Relaxed structures from a DFT study of randomly placed Al vacancies in Al3V (I4/mmm); D022 structure, 6.2 per 100 lattice sites, or 8% of the Al sites, begun with parallel moments

They can include metastable forms, forms that only their symmetry keeps from distorting, and reference structures, such as a clean host or a free molecule. Many lattices were held, and may come from another functional. Learned potentials proposed many of the starting structures, and made any amorphous part.

A periodic cell (132 Al and 48 V atoms, net moment 4.3 μB), relaxed in PBEsol with the lattice free:
180
Lattice="7.3475 -7.379 8.3244 -11.036 -3.6971 8.3312 -3.6748 -11.0511 -8.3073" pbc="T T T"
Al -5.468 -11.089 -6.129
Al -3.634 -9.296 -6.119
V -5.585 -12.937 -4.156
V -1.746 -12.941 -4.108
V -1.774 -9.182 -4.115
Al -3.65 -7.397 -4.099
Al -5.541 -11.052 -2.161
Al -5.59 -14.686 -2.105
Al -1.808 -14.734 -2.072
Al -3.685 -12.869 -2.137
Al 0.053 -12.907 -2.061
Al -7.57 -12.766 -2.127
Al -1.848 -11.068 -2.131
Al -3.664 -9.231 -2.119
Al 0.077 -9.291 -2.039
Al -5.582 -7.404 -2.017
Al -1.737 -7.334 -2.046
Al -3.708 -5.562 -1.981
Al -1.797 -3.687 -2.047
V -7.404 -14.758 -0.09
Al -5.552 -16.553 0.023
Al -1.835 -16.564 0.003
Al 1.873 -16.602 0.04
V -11.016 -14.736 0.046
V -3.7 -14.713 -0.017
V 0.035 -14.719 0.017
Al -12.858 -12.918 0.014
Al -5.599 -12.891 -0.044
Al -1.832 -12.876 0.011
Al 1.94 -12.908 0.03
Al -9.183 -12.838 -0.033
V -3.709 -11.066 -0.027
V -7.339 -11.021 -0.016
Al -9.232 -9.316 0
Al -5.541 -9.195 -0.019
Al -1.81 -9.245 0.014
V -3.634 -7.426 0.007
V 0.048 -7.351 0.039
Al -1.833 -5.54 0.009
V -3.628 -3.663 0.008
Al -1.808 -1.828 0.049
V -14.665 -14.765 0.077
V -11.094 -11.073 0.085
V 0.049 -11.078 0.063
Al 1.868 -9.216 0.059
V -0.039 -3.678 0.066
Al -1.907 -18.431 2.042
Al -3.746 -16.497 2.048
Al -5.574 -7.332 1.984
Al -3.713 -5.548 1.991
Al -7.419 -16.717 2.133
Al 0 -16.59 2.089
Al -1.839 -14.717 2.074
Al 1.891 -14.742 2.124
Al -5.769 -14.584 2.056
Al -8.955 -14.511 2.073
Al -11.019 -12.92 2.108
Al -3.737 -12.903 2.07
Al 3.762 -12.832 2.142
Al -9.006 -11.267 2.121
Al -5.734 -11.212 2.088
Al -12.877 -11.081 2.138
Al -10.971 -9.297 2.108
Al -3.753 -9.257 2.069
Al -7.438 -9.19 2.073
Al -1.813 -7.359 2.086
Al 1.878 -7.34 2.119
Al 0.106 -5.422 2.129
Al -1.837 -3.698 2.103
Al -12.796 -14.831 2.175
Al 0.022 -12.871 2.164
Al -1.828 -11.065 2.161
Al 1.851 -11.05 2.188
Al 0.019 -9.244 2.177
Al 0.069 -1.902 2.182
Al -3.683 -18.436 4.119
Al -0.085 -18.44 4.147
V -5.477 -16.58 4.073
V -9.285 -16.55 4.064
V -1.878 -16.541 4.074
Al -3.705 -11.052 4.147
V -9.187 -9.282 4.139
V -1.897 -9.172 4.149
Al -7.446 -7.369 4.107
Al -3.727 -7.358 4.112
V -5.582 -5.547 4.117
Al -3.739 -3.715 4.139
V 1.777 -16.569 4.171
Al -11.05 -14.754 4.151
Al -7.354 -14.8 4.201
Al -3.728 -14.751 4.171
Al -0.018 -14.709 4.201
V -5.518 -12.915 4.214
V -1.915 -12.942 4.151
V 1.883 -12.95 4.215
Al -10.998 -11.077 4.207
Al -7.362 -11.118 4.219
Al 3.677 -11.073 4.224
V -12.821 -9.211 4.209
V -5.575 -9.205 4.157
V 1.894 -9.177 4.189
Al 0.004 -7.389 4.168
Al 3.722 -7.388 4.191
Al -10.947 -7.338 4.21
V 1.871 -5.559 4.216
V -1.845 -5.524 4.16
Al 0.048 -3.662 4.165
V -9.206 -12.946 4.265
Al -8.908 -18.253 6.147
Al -5.766 -18.264 6.147
Al -3.578 -20.012 6.237
Al -3.564 -16.815 6.229
Al -0.199 -16.752 6.217
Al -5.618 -14.992 6.245
Al -1.897 -14.781 6.227
Al -3.778 -12.937 6.219
Al -1.861 -11.077 6.158
Al -0.013 -9.258 6.164
Al -3.699 -9.197 6.214
Al -5.558 -7.357 6.248
Al -1.85 -7.361 6.221
Al -3.723 -5.522 6.232
Al -0.02 -5.503 6.238
Al -5.651 -3.732 6.243
Al -7.344 -20.296 6.26
Al -9.005 -14.913 6.28
Al -7.309 -12.95 6.299
Al -0.022 -12.902 6.255
Al -9.173 -11.068 6.313
Al 1.808 -11.104 6.253
Al -5.586 -10.982 6.266
Al 3.675 -9.235 6.28
Al -10.824 -9.053 6.293
Al -7.554 -9.026 6.267
Al 1.853 -7.352 6.257
Al 5.576 -7.449 6.295
Al -10.801 -5.678 6.325
Al -7.577 -5.738 6.278
Al 3.784 -5.474 6.257
Al -9.09 -3.645 6.275
V -3.705 -14.861 8.247
V -3.713 -10.999 8.233
Al -5.578 -16.634 8.34
V -0.119 -14.804 8.311
Al -1.939 -12.906 8.277
V -0.097 -11.05 8.266
Al 1.799 -9.271 8.293
Al -1.884 -9.209 8.33
V -0.028 -7.366 8.295
V 3.669 -7.386 8.334
V -3.676 -7.344 8.283
V -7.338 -18.498 8.402
V -7.309 -14.7 8.428
Al -5.432 -12.909 8.358
V -7.329 -11.051 8.368
Al -5.503 -9.172 8.362
V -7.287 -7.367 8.432
Al -9.152 -9.108 8.46
Al -9.146 -5.623 8.523
Al -5.547 -5.539 8.489
Al -0.093 -12.889 10.311
Al 1.799 -11.129 10.288
Al -5.285 -14.61 10.446
Al -2.065 -14.591 10.367
Al -5.274 -11.206 10.436
Al -2.136 -11.171 10.379
Al -0.082 -9.31 10.37
Al 3.634 -9.231 10.388
Al -1.845 -7.384 10.411
Al -7.287 -12.908 10.461
Al -7.195 -9.248 10.467
Al -3.854 -8.987 10.514
Al -0.039 -11.071 12.448
V 1.778 -9.274 12.382
Al -7.318 -7.413 12.358
V -1.825 -12.857 12.488
V -1.852 -9.229 12.479
V -5.508 -12.927 12.586
Al -3.663 -11.091 12.564
V -5.51 -9.296 12.576

A periodic cell (132 Al and 48 V atoms, net moment 26.3 μB), relaxed in PBEsol with the lattice free:
180
Lattice="1.8507 -5.5387 12.4312 -12.9433 1.8474 4.1426 -5.5517 -12.9423 -4.1523" pbc="T T T"
V -5.562 -12.88 -4.074
Al -7.376 -12.999 -2.066
Al -9.245 -11.116 -2.083
Al -5.578 -11.074 -2.055
V -7.428 -7.435 -0.077
Al -9.268 -12.936 -0.018
Al -5.57 -12.906 -0.008
V -14.865 -11.09 -0.017
V -11.06 -11.051 -0.013
V -7.443 -11.084 -0.031
Al -12.956 -9.288 -0.015
Al -9.241 -9.234 0.043
Al -5.564 -9.243 0.018
V -11.106 -7.398 -0.02
V -3.683 -7.401 -0.043
Al -9.207 -5.557 0.036
Al -1.854 -5.572 0.038
V -3.654 -3.737 0.001
Al -5.604 -5.594 0.098
Al -1.806 -1.849 0.052
Al -5.546 -14.77 2.022
Al -11.084 -12.928 1.995
Al -13.006 -11.227 1.962
Al -16.671 -11.077 2.043
Al -7.334 -1.871 2.015
Al -3.795 -1.88 1.989
Al -3.839 -12.798 2.065
Al -9.185 -11.062 2.116
Al -7.162 -9.329 2.14
Al -14.767 -9.249 2.062
Al -11.088 -9.236 2.066
Al -3.951 -9.21 2.089
Al -16.63 -7.404 2.086
Al -12.933 -7.392 2.07
Al -1.865 -7.398 2.084
Al -9.11 -7.335 2.072
Al -3.813 -5.674 2.09
Al -14.778 -5.545 2.067
Al -11.07 -5.543 2.077
Al -9.174 -3.758 2.062
Al -5.636 -3.819 2.061
Al -12.935 -3.676 2.062
Al -1.868 -3.729 2.12
Al -5.607 0.017 2.098
Al -7.186 -12.67 2.195
Al -7.314 -7.323 4.034
Al -11.097 -14.768 4.098
Al -7.376 -14.764 4.102
V -9.261 -12.962 4.133
V -12.947 -12.933 4.107
Al -14.782 -11.089 4.076
Al -11.068 -11.089 4.097
Al -3.772 -11.081 4.108
V -16.612 -9.235 4.093
V -12.936 -9.236 4.132
V -9.235 -9.19 4.145
Al -11.081 -7.379 4.146
Al -3.742 -7.394 4.136
V -12.932 -5.536 4.141
Al -7.381 -3.733 4.129
Al -3.648 -3.688 4.121
V -9.192 -1.883 4.058
V -5.506 -1.888 4.121
V -1.849 -1.813 4.138
V -5.465 -13.046 4.216
V -16.639 -12.844 4.167
V -1.869 -9.238 4.158
Al -14.792 -7.382 4.17
V -1.877 -5.589 4.159
V -9.28 -5.524 4.203
V -5.483 -5.489 4.246
Al -11.105 -3.635 4.166
V -13.017 -1.912 4.173
V -5.532 -9.204 4.263
Al -7.386 -12.926 6.138
Al -9.212 -11.092 6.133
Al -7.427 -1.757 6.12
Al -9.537 -0.16 6.054
Al -12.986 -14.771 6.174
Al -9.228 -14.807 6.195
Al -5.517 -14.812 6.206
Al -3.52 -13.132 6.208
Al -14.845 -12.878 6.167
Al -11.106 -12.936 6.197
Al -5.503 -11.151 6.175
Al -12.965 -11.064 6.187
Al -1.869 -11.107 6.215
Al -7.374 -9.265 6.167
Al -14.86 -9.194 6.199
Al -11.088 -9.242 6.204
Al -3.703 -9.236 6.24
Al -12.942 -7.386 6.219
Al -5.569 -7.354 6.243
Al -1.857 -7.389 6.222
Al -3.687 -5.518 6.242
Al -5.537 -3.654 6.222
Al -1.798 -3.687 6.154
Al -9.339 -3.582 6.231
Al -3.612 -1.776 6.206
Al -12.766 -0.185 6.239
Al -9.229 -7.363 6.261
Al -11.069 -5.525 6.273
Al -7.468 -5.476 6.304
Al -12.842 -3.551 6.296
V -14.815 -14.852 8.184
Al -16.56 -12.965 8.242
Al -9.254 -12.939 8.249
Al -5.543 -12.938 8.241
V -14.814 -11.027 8.21
V -0.033 -7.39 8.242
Al -9.307 -1.816 8.222
Al -9.256 -16.666 8.294
Al -5.543 -16.636 8.26
V -11.118 -14.782 8.265
V -7.4 -14.796 8.27
V -3.739 -14.802 8.343
Al -13.042 -12.949 8.264
V -11.123 -11.106 8.264
V -7.404 -11.095 8.258
V -3.678 -11.107 8.294
Al -5.531 -9.254 8.287
Al -12.968 -9.25 8.286
Al -9.255 -9.227 8.262
Al -1.851 -9.238 8.336
V -11.155 -7.431 8.288
V -7.359 -7.432 8.29
V -3.69 -7.377 8.331
Al -12.937 -5.527 8.271
Al -5.577 -5.529 8.303
Al -1.83 -5.53 8.308
V -11.081 -3.725 8.321
V -3.684 -3.683 8.298
V 0.033 -3.685 8.262
V -7.385 -3.621 8.276
Al -9.248 -14.791 10.346
Al -5.571 -14.776 10.348
Al -16.442 -14.664 10.337
Al -13.197 -14.696 10.336
Al -11.151 -12.974 10.334
Al -7.409 -12.927 10.337
Al -13.127 -11.262 10.346
Al -9.265 -11.096 10.342
Al -11.163 -9.292 10.349
Al -9.259 -7.4 10.294
Al -11.068 -5.566 10.297
Al -7.43 -5.554 10.295
Al -12.945 -3.691 10.315
Al -9.235 -3.718 10.287
Al -11.11 -1.845 10.287
Al -11.161 -16.589 10.384
Al -3.689 -12.933 10.36
Al -5.534 -11.09 10.353
Al -1.809 -11.057 10.374
Al -7.397 -9.242 10.356
Al -3.683 -9.212 10.446
Al -12.96 -7.392 10.365
Al -5.526 -7.386 10.417
Al -1.828 -7.361 10.427
Al -3.698 -5.559 10.427
Al 0.218 -5.641 10.37
Al -5.568 -3.683 10.362
Al -1.793 -3.744 10.358
Al -14.806 -14.746 12.445
Al -14.788 -11.158 12.441
Al -11.101 -11.092 12.408
V -12.946 -9.246 12.427
V -9.247 -9.249 12.414
V -5.566 -9.247 12.385
Al -11.077 -7.347 12.439
V -9.204 -5.555 12.361
V -5.59 -5.501 12.445
V -1.796 -5.519 12.438
Al -11.082 -3.752 12.397
V -12.899 -12.96 12.477
Al -7.384 -7.386 12.474
Al -7.424 -3.698 12.473
Al -12.817 -7.247 14.508
Al -9.342 -7.222 14.564
Al -7.361 -5.547 14.597
Al -9.423 -3.926 14.57

A periodic cell (132 Al and 48 V atoms, net moment 4.8 μB), relaxed in PBEsol with the lattice free:
180
Lattice="-1.8261 -12.7836 -4.2254 12.843 -1.8361 -4.2217 5.5003 -5.4689 12.6342" pbc="T T T"
Al 9.064 -14.619 -6.318
Al 11.177 -12.965 -6.344
Al 7.064 -12.695 -6.314
Al 9.283 -10.959 -6.345
Al 7.282 -14.582 -4.297
Al 10.975 -10.802 -4.259
Al 7.327 -7.139 -4.292
Al 11.05 -14.602 -4.228
V 1.95 -12.82 -4.229
V 9.187 -12.754 -4.2
Al 7.284 -10.942 -4.248
V 9.048 -9.072 -4.2
V 9.313 -5.523 -4.22
Al 11.006 -3.649 -4.178
V 5.504 -12.743 -4.057
V 12.793 -12.691 -4.145
Al 3.681 -10.92 -4.143
V 5.53 -9.057 -4.139
Al 11.074 -7.427 -4.036
Al 11.023 -16.497 -2.123
Al 5.568 -14.587 -2.074
Al 9.18 -14.608 -2.131
Al 12.831 -14.617 -2.101
Al 3.61 -12.823 -2.081
Al 7.408 -12.697 -2.094
Al 11.005 -12.741 -2.109
Al 1.649 -11.025 -2.073
Al 5.487 -10.953 -2.06
Al 9.337 -10.757 -2.094
Al 12.704 -10.786 -2.109
Al 3.672 -9.09 -2.079
Al 7.338 -9.109 -2.09
Al -0.165 -8.991 -2.13
Al 1.831 -7.262 -2.117
Al 9.066 -7.181 -2.094
Al 5.666 -7.138 -2.093
Al 3.75 -5.397 -2.092
Al 11.071 -5.436 -2.098
Al 5.877 -3.671 -2.105
Al 8.876 -3.707 -2.094
Al 13.015 -3.463 -2.12
Al 12.799 -9.001 -0.107
V -0.015 -3.609 -0.058
Al 1.85 -1.752 -0.058
Al 5.619 -1.806 -0.122
Al 12.859 -16.463 -0.027
Al 9.183 -16.449 -0.044
V 3.643 -14.606 0.017
V 7.352 -14.605 -0.004
V 11.021 -14.609 -0.024
Al 1.712 -12.78 -0.029
Al 5.498 -12.779 0.005
Al 9.191 -12.76 -0.005
Al 12.86 -12.768 -0.008
V 3.632 -10.965 0.015
V 7.348 -10.937 0.019
V 11.035 -10.948 0.049
V 14.668 -10.913 -0.02
Al 1.833 -9.109 -0.02
Al 5.492 -9.11 0.011
Al 9.204 -9.117 0.013
V 0.084 -7.309 -0.027
V 3.67 -7.257 -0.005
V 10.902 -7.269 -0.039
Al 12.816 -5.611 -0.034
Al 9.108 -5.459 -0.013
Al 1.802 -5.433 -0.039
Al 5.571 -5.445 0.008
V 3.677 -3.612 0.001
V 11.015 -3.649 0.021
V 7.342 -7.34 0.103
V 14.617 -3.739 0.069
V 7.354 -3.627 0.159
Al 12.856 -18.28 2.08
Al 7.257 -16.542 2.054
Al 14.722 -16.471 2.074
Al 11.042 -16.428 2.066
Al 1.769 -14.702 2.097
Al 9.141 -14.654 2.071
Al 5.508 -14.609 2.089
Al 12.916 -14.609 2.081
Al 3.598 -12.799 2.083
Al 7.367 -12.756 2.109
Al 11.019 -12.83 2.103
Al 14.773 -12.745 2.081
Al 5.47 -10.96 2.096
Al 12.849 -10.952 2.065
Al 1.767 -10.882 2.1
Al 9.263 -10.901 2.118
Al 3.618 -9.074 2.092
Al 11.179 -8.951 2.095
Al 14.506 -8.966 2.065
Al 1.727 -7.147 2.082
Al 11.167 -5.677 2.104
Al 14.558 -5.73 2.098
Al 3.672 -5.439 2.074
Al 1.65 -3.78 2.084
Al 9.231 -3.718 2.117
Al 5.449 -3.532 2.105
Al 3.403 -1.707 2.109
Al 7.342 -9.131 2.169
Al 5.537 -7.303 2.165
Al 9.145 -7.299 2.178
Al 7.31 -5.466 2.188
V 9.205 -16.463 4.046
V 5.465 -16.478 4.11
V 12.921 -16.441 4.111
V 12.872 -12.877 4.13
V 5.451 -9.211 4.111
V 5.437 -5.4 4.132
Al 11.023 -18.271 4.216
Al 14.663 -18.297 4.237
Al 7.356 -14.712 4.233
Al 11.024 -14.695 4.246
Al 3.678 -14.64 4.185
V 1.842 -12.794 4.191
V 5.529 -12.799 4.178
V 9.18 -12.814 4.181
Al 3.651 -10.96 4.202
Al 11.075 -11.012 4.225
Al 14.621 -10.995 4.218
Al 7.353 -10.931 4.219
V 9.23 -9.165 4.198
V 12.843 -9.159 4.192
Al 3.738 -7.308 4.177
Al 11.04 -7.325 4.221
Al 14.623 -7.331 4.21
V 1.92 -5.491 4.18
V 9.203 -5.495 4.208
Al 7.336 -3.685 4.211
Al 3.632 -3.632 4.193
Al 14.81 -14.63 4.254
V 16.432 -9.154 4.257
V 12.847 -5.465 4.259
Al 7.106 -8.748 6.117
Al 7.157 -5.808 6.16
Al 9.361 -17.959 6.307
Al 3.672 -16.524 6.264
Al 5.671 -14.851 6.308
Al 9.232 -14.926 6.299
Al 12.756 -14.723 6.292
Al 7.378 -12.877 6.297
Al 3.766 -12.842 6.271
Al 14.711 -12.844 6.307
Al 11.025 -12.747 6.296
Al 16.532 -10.956 6.304
Al 5.546 -10.901 6.287
Al 9.086 -10.884 6.297
Al 11.145 -9.315 6.291
Al 14.539 -9.316 6.297
Al 3.777 -8.896 6.293
Al 9.258 -7.369 6.272
Al 16.435 -7.395 6.291
Al 12.842 -7.348 6.32
Al 3.803 -5.683 6.3
Al 11.028 -5.477 6.287
Al 5.514 -3.713 6.294
V 3.706 -14.719 8.325
V 3.706 -10.864 8.337
V 11.018 -7.338 8.345
V 18.298 -7.306 8.347
Al 5.577 -16.529 8.425
Al 5.449 -12.79 8.386
Al 9.157 -12.791 8.406
V 7.325 -10.963 8.414
V 10.892 -10.949 8.406
Al 12.853 -9.268 8.361
Al 9.162 -9.117 8.396
Al 5.539 -9.035 8.375
V 7.423 -7.286 8.442
V 14.664 -7.341 8.367
Al 5.514 -5.578 8.364
Al 9.218 -5.444 8.426
V 3.671 -3.705 8.413
V 7.321 -14.582 8.483
Al 5.314 -11.104 10.501
Al 7.309 -9.135 10.508
Al 9.334 -7.301 10.503
Al 5.56 -7.227 10.514
Al 7.565 -5.33 10.491
